Relaxed structures: I-42d AgAlS2(101) on Fm-3m BaF2(110)

3 cells of AgAlS2(101) on 4 of BaF2(110), with [13-1] along [1-1-1]; the film is strained by +4.7% and +1.7% in the plane and −3.2% along its normal. The learned potential PET-MAD placed the film on the substrate, for up to three pairs of terminations. DFT then relaxed up to 6 Å on each side of the interface, with the rest of the substrate held and the rest of the film rigid, and the same atoms of each slab alone.

The interface (24 Ag, 24 Al, 36 Ba, 72 F and 48 S atoms), relaxed in r2SCAN+rVV10:
204
Lattice="8.7048 6.1552 0 -8.7048 6.1552 0 0 0 51.2" pbc="T T F"
F -6.527 4.73 6.737
F -2.175 4.73 6.737
F 2.177 4.73 6.737
F 6.53 4.73 6.737
F -6.528 7.579 6.747
F -2.176 7.579 6.747
F 2.176 7.579 6.747
F 6.529 7.579 6.747
Ba -0.001 0 6.824
Ba -4.354 6.155 6.824
Ba -0.001 6.155 6.824
Ba 4.351 6.155 6.824
Ba -2.179 3.079 8.802
Ba 2.174 3.079 8.802
Ba -2.179 9.234 8.802
Ba 2.174 9.234 8.802
F 0 1.529 8.882
F -4.354 4.629 8.88
F -0.001 4.629 8.88
F 4.351 4.629 8.88
F -4.352 7.684 8.882
F 0 7.684 8.882
F 4.353 7.684 8.882
F -0.001 10.784 8.88
F -2.177 1.545 11.044
F 2.175 1.545 11.044
F -2.175 4.61 11.044
F 2.177 4.61 11.044
F -2.177 7.7 11.044
F 2.175 7.7 11.044
F -2.175 10.765 11.044
F 2.177 10.765 11.044
Ba -0.002 0 11.076
Ba -4.354 6.156 11.076
Ba -0.002 6.156 11.076
Ba 4.351 6.156 11.076
F 0 1.539 13.242
Ba -2.176 3.078 13.242
Ba 2.176 3.078 13.242
F -4.352 4.616 13.242
F 0 4.616 13.242
F 4.352 4.616 13.242
F -4.352 7.694 13.242
F 0 7.694 13.242
F 4.352 7.694 13.242
Ba -2.176 9.233 13.242
Ba 2.176 9.233 13.242
F 0 10.772 13.242
Ba 0 0 15.418
F -2.176 1.539 15.418
F 2.176 1.539 15.418
F -6.529 4.616 15.418
F -2.176 4.616 15.418
F 2.176 4.616 15.418
F 6.529 4.616 15.418
Ba -4.352 6.155 15.418
Ba 0 6.155 15.418
Ba 4.352 6.155 15.418
F -2.176 7.694 15.418
F 2.176 7.694 15.418
F 0 1.539 17.594
Ba -2.176 3.078 17.594
Ba 2.176 3.078 17.594
F -4.352 4.616 17.594
F 0 4.616 17.594
F 4.352 4.616 17.594
F -4.352 7.694 17.594
F 0 7.694 17.594
F 4.352 7.694 17.594
Ba -2.176 9.233 17.594
Ba 2.176 9.233 17.594
F 0 10.772 17.594
F 2.149 1.549 19.791
F -2.18 4.6 19.767
F 2.179 4.615 19.765
F 6.523 4.615 19.789
Ba 4.344 6.112 19.815
Ba -4.341 6.192 19.76
Ba 0 6.16 19.771
F -2.145 7.728 19.812
F 2.209 7.681 19.78
F 6.494 7.662 19.757
F 2.177 10.764 19.777
Ba -0.004 12.306 19.787
F -4.356 4.574 21.843
Ba -2.178 3.039 21.883
F -0.073 4.565 21.856
F -4.333 7.7 21.904
Ba 2.197 9.244 21.904
F 0.083 10.751 21.945
F -0.067 1.483 22.034
Ba 2.156 3.09 21.992
F 4.334 4.606 22.024
F 0.05 7.714 22.007
Ba -2.182 9.311 22.047
F 4.339 7.661 22.213
F 2.078 5.263 23.528
F 6.523 5.328 23.675
F -2.184 4.678 23.768
F -6.428 7.551 23.918
Ba -4.338 6.064 24.016
Ba -0.227 6.137 24.018
F -2.299 7.65 24.033
F 2.286 10.669 24.004
Ba -8.454 6.04 24.154
Ba 4.248 6.104 24.271
F -1.14 1.884 25.307
F 1.894 7.73 25.382
S -3.518 3.584 26.278
S -0.385 9.77 26.272
S 2.535 3.711 26.366
Al -1.937 2.115 26.801
Al 1.087 8.185 26.835
S -5.887 6.222 27.185
S 5.78 6.23 27.212
S -0.067 6.248 27.267
Al -5.133 8.295 27.467
Al -1.767 10.534 27.84
Al -4.787 4.307 27.934
Al 1.057 4.409 27.908
S -0.402 2.693 28.369
S -3.16 8.728 28.356
S 2.495 8.77 28.482
Ag 3.973 6.717 28.945
Ag -1.834 6.612 29.024
Ag -7.707 6.793 28.954
S -3.544 4.89 29.735
S 2.299 4.897 29.748
S -0.617 11.086 29.722
Ag 3.936 2.991 30.321
Ag -1.94 3.017 30.444
Ag 0.916 9.214 30.483
S -6.194 7.135 31.09
S -0.393 7.122 31.115
S 5.404 7.117 31.105
Al -4.746 5.432 31.558
Al 1.057 5.432 31.558
Al 6.861 5.432 31.558
S -0.072 3.532 32.138
S -2.974 9.688 32.138
S 2.829 9.688 32.138
Al 1.059 1.633 32.722
Al -1.843 7.789 32.722
Al 3.961 7.789 32.722
S -3.266 6.056 33.157
S 2.538 6.056 33.157
S 8.341 6.056 33.157
Ag -1.908 3.995 33.891
Ag 3.895 3.995 33.891
Ag 0.993 10.15 33.891
S 2.299 2.085 34.554
S -0.603 8.24 34.554
S 5.2 8.24 34.554
Ag -4.814 6.33 35.215
Ag 0.989 6.33 35.215
Ag 6.792 6.33 35.215
S -0.362 4.266 35.952
S 5.441 4.266 35.952
S 2.54 10.421 35.952
Al 1.057 2.531 36.388
Al -1.844 8.686 36.388
Al 3.959 8.686 36.388
S -0.072 0.631 36.968
S -2.974 6.786 36.968
S 2.829 6.786 36.968
Al -1.843 4.887 37.552
Al 3.96 4.887 37.552
Al 1.059 11.042 37.552
S -3.266 3.155 37.987
S 2.538 3.155 37.987
S -0.364 9.31 37.987
Ag -4.81 7.249 38.721
Ag 0.993 7.249 38.721
Ag 6.797 7.249 38.721
S -6.406 5.339 39.384
S -0.603 5.339 39.384
S 5.2 5.339 39.384
Ag -4.767 3.485 40.071
Ag 1.036 3.485 40.071
Ag -1.865 9.64 40.071
S -0.357 1.459 40.768
S -3.258 7.614 40.768
S 2.545 7.614 40.768
Al -7.622 5.901 41.204
Al -1.819 5.901 41.204
Al 3.984 5.901 41.204
S -2.944 4.011 41.818
S 2.859 4.011 41.818
S -0.043 10.166 41.818
Al -1.735 2.153 42.48
Al -4.636 8.309 42.48
Al 1.167 8.309 42.48
S -6.023 6.461 42.748
S -0.22 6.46 42.748
S 5.583 6.46 42.748
Ag -5.065 4.081 43.161
Ag 0.738 4.081 43.161
Ag -2.163 10.236 43.161
Ag 0.938 1.301 43.988
Ag -1.964 7.456 43.988
Ag 3.839 7.456 43.988
S -0.888 2.694 44.449
S -3.79 8.849 44.449
S 2.013 8.849 44.449

The strained slab of I-42d AgAlS2(101) alone (24 Ag, 24 Al and 48 S atoms), relaxed in r2SCAN+rVV10:
96
Lattice="8.7048 6.1552 0 -8.7048 6.1552 0 0 0 32" pbc="T T F"
S -3.265 3.684 6.941
S 2.538 3.683 6.941
S -0.364 9.84 6.942
S -5.882 6.199 7.734
S -0.078 6.199 7.735
S 5.724 6.199 7.734
Al -2.187 2.099 7.949
Al -5.089 8.254 7.949
Al 0.714 8.255 7.949
Al -4.711 4.397 8.462
Al 1.093 4.397 8.463
Al -1.81 10.552 8.463
S -0.285 2.577 8.982
S -3.187 8.732 8.982
S 2.617 8.733 8.983
Ag -7.6 6.625 9.563
Ag -1.797 6.625 9.563
Ag 4.007 6.625 9.563
S -3.53 4.901 10.34
S 2.273 4.901 10.341
S -0.629 11.056 10.34
Ag -1.89 3.018 10.955
Ag 3.914 3.018 10.955
Ag 1.012 9.174 10.955
S -6.188 7.137 11.706
S -0.385 7.137 11.706
S 5.418 7.137 11.706
Al -4.749 5.434 12.161
Al 1.054 5.434 12.161
Al 6.857 5.434 12.161
S -0.075 3.534 12.741
S -2.977 9.689 12.741
S 2.826 9.689 12.741
Al 1.056 1.635 13.325
Al -1.846 7.791 13.325
Al 3.957 7.79 13.325
S -3.269 6.058 13.76
S 2.535 6.058 13.76
S 8.338 6.058 13.76
Ag -1.911 3.997 14.494
Ag 3.892 3.997 14.494
Ag 0.99 10.152 14.494
S 2.296 2.087 15.157
S -0.606 8.242 15.157
S 5.197 8.242 15.157
Ag -4.817 6.332 15.819
Ag 0.986 6.332 15.819
Ag 6.789 6.332 15.819
S -0.365 4.268 16.555
S 5.438 4.268 16.555
S 2.537 10.423 16.555
Al 1.054 2.533 16.991
Al -1.847 8.688 16.991
Al 3.956 8.688 16.991
S -0.075 0.633 17.571
S -2.977 6.788 17.571
S 2.826 6.788 17.571
Al -1.846 4.889 18.155
Al 3.957 4.889 18.155
Al 1.056 11.044 18.155
S -3.269 3.157 18.59
S 2.535 3.157 18.59
S -0.367 9.312 18.59
Ag -4.813 7.251 19.324
Ag 0.99 7.251 19.324
Ag 6.794 7.251 19.324
S -6.409 5.341 19.987
S -0.606 5.34 19.987
S 5.197 5.34 19.987
Ag -4.77 3.487 20.674
Ag 1.033 3.487 20.674
Ag -1.868 9.642 20.674
S -0.36 1.461 21.371
S -3.261 7.616 21.371
S 2.542 7.616 21.371
Al -7.625 5.903 21.807
Al -1.822 5.903 21.807
Al 3.981 5.903 21.807
S -2.947 4.013 22.421
S 2.856 4.013 22.421
S -0.046 10.168 22.421
Al -1.738 2.155 23.083
Al -4.639 8.311 23.083
Al 1.164 8.311 23.083
S -6.026 6.462 23.351
S -0.223 6.462 23.351
S 5.58 6.462 23.351
Ag -5.068 4.083 23.764
Ag 0.735 4.082 23.764
Ag -2.166 10.238 23.764
Ag 0.934 1.303 24.591
Ag -1.967 7.458 24.591
Ag 3.836 7.458 24.591
S -0.891 2.696 25.052
S -3.793 8.851 25.052
S 2.01 8.851 25.052

The interface (24 Ag, 24 Al, 36 Ba, 72 F and 48 S atoms), relaxed in r2SCAN+rVV10:
204
Lattice="8.7048 6.1552 0 -8.7048 6.1552 0 0 0 51.2" pbc="T T F"
F -6.527 4.73 6.845
F -2.175 4.73 6.845
F 2.177 4.73 6.845
F 6.53 4.73 6.845
Ba -0.001 0 6.933
Ba -4.354 6.155 6.933
Ba -0.001 6.155 6.933
Ba 4.351 6.155 6.933
F -6.528 7.579 6.855
F -2.176 7.579 6.855
F 2.176 7.579 6.855
F 6.529 7.579 6.855
Ba -2.179 3.079 8.91
Ba 2.174 3.079 8.91
Ba -2.179 9.234 8.91
Ba 2.174 9.234 8.91
F 0 1.529 8.99
F -4.354 4.629 8.989
F -0.001 4.629 8.989
F 4.351 4.629 8.989
F -4.352 7.684 8.99
F 0 7.684 8.99
F 4.353 7.684 8.99
F -0.001 10.784 8.989
Ba -0.002 0 11.184
F -2.177 1.545 11.152
F 2.175 1.545 11.152
F -2.175 4.61 11.152
F 2.177 4.61 11.152
Ba -4.354 6.156 11.184
Ba -0.002 6.156 11.184
Ba 4.351 6.156 11.184
F -2.177 7.7 11.152
F 2.175 7.7 11.152
F -2.175 10.765 11.152
F 2.177 10.765 11.152
F 0 1.539 13.35
Ba -2.176 3.078 13.35
Ba 2.176 3.078 13.35
F -4.352 4.616 13.35
F 0 4.616 13.35
F 4.352 4.616 13.35
F -4.352 7.694 13.35
F 0 7.694 13.35
F 4.352 7.694 13.35
Ba -2.176 9.233 13.35
Ba 2.176 9.233 13.35
F 0 10.772 13.35
Ba 0 0 15.526
F -2.176 1.539 15.526
F 2.176 1.539 15.526
F -6.529 4.616 15.526
F -2.176 4.616 15.526
F 2.176 4.616 15.526
F 6.529 4.616 15.526
Ba -4.352 6.155 15.526
Ba 0 6.155 15.526
Ba 4.352 6.155 15.526
F -2.176 7.694 15.526
F 2.176 7.694 15.526
F 0 1.539 17.702
Ba -2.176 3.078 17.702
Ba 2.176 3.078 17.702
F -4.352 4.616 17.702
F 0 4.616 17.702
F 4.352 4.616 17.702
F -4.352 7.694 17.702
F 0 7.694 17.702
F 4.352 7.694 17.702
Ba -2.176 9.233 17.702
Ba 2.176 9.233 17.702
F 0 10.772 17.702
Ba 0.002 0.014 19.887
F -2.188 1.55 19.895
F 2.181 1.55 19.884
F -2.182 4.608 19.893
F 2.172 4.615 19.89
Ba -0.006 6.143 19.881
Ba -4.355 6.159 19.883
Ba 4.353 6.152 19.892
F -2.172 7.696 19.887
F 2.173 7.69 19.886
F -2.175 10.77 19.889
F 2.18 10.764 19.898
F -0.027 1.52 22.036
Ba -2.157 3.063 22.127
Ba 2.153 3.093 22.126
F -4.335 4.617 22.09
F 4.368 4.636 22.092
F -0.041 4.672 22.087
F -4.323 7.675 22.062
F 0.004 7.713 22.078
F 4.327 7.668 22.096
Ba -2.206 9.232 22.075
Ba 2.199 9.216 22.069
F -0.007 10.752 22.08
F -6.589 7.312 23.793
F 6.608 7.425 23.983
F 2.116 4.869 24.059
Ba -4.392 6.122 24.175
Ba 4.347 6.158 24.243
Ba 0.017 6.286 24.199
F -2.321 7.663 24.222
F 2.214 10.723 24.217
Ba -0.012 12.192 24.184
F -2.06 4.727 24.297
F 2.256 7.761 24.339
F -2.266 10.701 24.299
Ag -3.117 9.182 25.947
Ag 2.292 9.427 26.155
S 3.067 2.683 26.326
S -3.385 2.473 26.395
S -0.18 8.857 26.384
Ag -1.425 3.851 26.48
Ag 7.06 7.258 27.618
Ag -4.367 7.231 27.705
Ag 1.302 7.274 27.675
S 0.332 4.849 27.804
S -5.493 4.886 27.901
S 6.066 4.877 27.884
Al 1.915 3.119 28.137
Al -1.135 9.343 28.297
Al -4.139 3.097 28.363
S 0.619 1.259 28.713
S -2.235 7.386 28.94
S 3.416 7.354 28.999
Al -1.167 5.448 29.468
Al -7.008 5.538 29.457
Al 4.59 5.457 29.497
S -2.618 3.755 29.944
S 3.136 3.774 29.948
S 0.262 10.01 29.958
Ag -1.163 1.697 30.556
Ag -4.138 7.903 30.622
Ag 1.573 7.957 30.677
S 0.009 6.05 31.308
S 5.812 6.05 31.308
S -5.794 6.05 31.308
Ag -4.202 4.14 31.969
Ag 1.601 4.14 31.969
Ag -1.3 10.295 31.969
S 0.25 2.076 32.705
S -2.652 8.231 32.705
S 3.151 8.231 32.705
Al -7.036 6.496 33.142
Al -1.232 6.496 33.142
Al 4.571 6.496 33.142
S -2.362 4.596 33.722
S 3.441 4.596 33.722
S 0.54 10.751 33.722
Al -1.231 2.697 34.306
Al -4.132 8.852 34.306
Al 1.671 8.852 34.306
S -5.555 7.12 34.741
S 0.248 7.12 34.741
S 6.051 7.12 34.741
Ag -4.198 5.059 35.475
Ag 1.605 5.059 35.475
Ag -1.296 11.214 35.475
S 0.009 3.148 36.138
S -2.893 9.304 36.138
S 2.91 9.304 36.138
Ag 1.601 1.238 36.8
Ag -1.3 7.394 36.8
Ag 4.503 7.394 36.8
S -2.652 5.33 37.536
S 3.151 5.33 37.536
S 0.25 11.485 37.536
Al -1.232 3.594 37.972
Al 4.571 3.594 37.972
Al 1.669 9.749 37.972
S -2.362 1.694 38.552
S -5.264 7.849 38.552
S 0.54 7.849 38.552
Al -4.132 5.951 39.137
Al 1.671 5.95 39.137
Al 7.474 5.95 39.137
S -5.555 4.218 39.571
S 0.248 4.218 39.571
S -2.654 10.373 39.571
Ag 1.616 2.193 40.349
Ag -1.286 8.349 40.349
Ag 4.518 8.348 40.349
S -0.006 0.307 40.96
S -2.908 6.462 40.96
S 2.895 6.462 40.96
Ag -1.162 4.716 41.698
Ag 4.641 4.716 41.698
Ag 1.739 10.871 41.698
S -2.567 2.634 42.309
S 3.236 2.634 42.309
S 0.335 8.789 42.309
Al -4.096 6.967 42.839
Al 1.708 6.967 42.839
Al 7.511 6.967 42.839
Al 1.316 3.114 43.315
Al -1.585 9.269 43.315
Al 4.218 9.269 43.315
S -5.274 5.167 43.556
S 0.529 5.167 43.556
S 6.332 5.167 43.556
S 0.261 1.525 44.347
S -2.64 7.68 44.347
S 3.163 7.68 44.347

The strained slab of I-42d AgAlS2(101) alone (24 Ag, 24 Al and 48 S atoms), relaxed in r2SCAN+rVV10:
96
Lattice="8.7048 6.1552 0 -8.7048 6.1552 0 0 0 32" pbc="T T F"
S -3.172 2.515 6.958
S 2.632 2.515 6.958
S -0.27 8.67 6.958
Ag -1.314 3.889 7.369
Ag 4.49 3.889 7.368
Ag 1.588 10.044 7.369
Ag -1.514 1.131 8.224
Ag -4.415 7.286 8.224
Ag 1.388 7.286 8.224
S -5.412 4.921 8.639
S 0.392 4.921 8.639
S 6.195 4.921 8.639
Al -4.021 3.081 8.918
Al 1.783 3.081 8.918
Al -1.119 9.236 8.918
S 0.585 1.214 9.572
S -2.317 7.369 9.572
S 3.486 7.369 9.572
Al -6.999 5.479 10.192
Al -1.196 5.479 10.192
Al 4.608 5.479 10.192
S -2.646 3.775 10.626
S 3.158 3.775 10.626
S 0.256 9.931 10.626
Ag -1.235 1.747 11.31
Ag -4.136 7.902 11.31
Ag 1.667 7.902 11.31
S -5.789 6.051 12.013
S 0.014 6.051 12.013
S 5.817 6.051 12.013
Ag -4.197 4.141 12.674
Ag 1.606 4.141 12.674
Ag -1.295 10.296 12.674
S 0.255 2.077 13.41
S -2.646 8.232 13.41
S 3.157 8.232 13.41
Al -7.03 6.497 13.847
Al -1.227 6.497 13.847
Al 4.576 6.497 13.847
S -2.357 4.597 14.427
S 3.447 4.597 14.427
S 0.545 10.752 14.427
Al -1.225 2.698 15.011
Al -4.127 8.853 15.011
Al 1.676 8.853 15.011
S -5.55 7.121 15.445
S 0.253 7.121 15.445
S 6.056 7.121 15.445
Ag -4.192 5.06 16.179
Ag 1.611 5.06 16.179
Ag -1.291 11.215 16.179
S 0.014 3.149 16.843
S -2.887 9.305 16.843
S 2.916 9.305 16.843
Ag 1.607 1.239 17.504
Ag -1.295 7.395 17.504
Ag 4.508 7.395 17.504
S -2.646 5.331 18.24
S 3.157 5.33 18.24
S 0.255 11.486 18.24
Al -1.227 3.595 18.677
Al 4.576 3.595 18.677
Al 1.675 9.751 18.677
S -2.357 1.695 19.257
S -5.258 7.85 19.257
S 0.545 7.85 19.257
Al -4.127 5.952 19.841
Al 1.676 5.952 19.841
Al 7.479 5.952 19.841
S -5.55 4.219 20.276
S 0.253 4.219 20.276
S -2.648 10.375 20.276
Ag 1.621 2.194 21.054
Ag -1.28 8.35 21.054
Ag 4.523 8.35 21.054
S -0.001 0.308 21.664
S -2.902 6.463 21.664
S 2.901 6.463 21.664
Ag -1.157 4.717 22.403
Ag 4.646 4.717 22.403
Ag 1.745 10.873 22.403
S -2.561 2.635 23.013
S 3.242 2.635 23.013
S 0.34 8.79 23.013
Al -4.09 6.968 23.543
Al 1.713 6.968 23.543
Al 7.516 6.968 23.543
Al 1.322 3.115 24.019
Al -1.58 9.27 24.019
Al 4.223 9.27 24.019
S -5.269 5.168 24.261
S 0.535 5.168 24.261
S 6.338 5.168 24.261
S 0.267 1.526 25.052
S -2.635 7.681 25.052
S 3.168 7.681 25.052
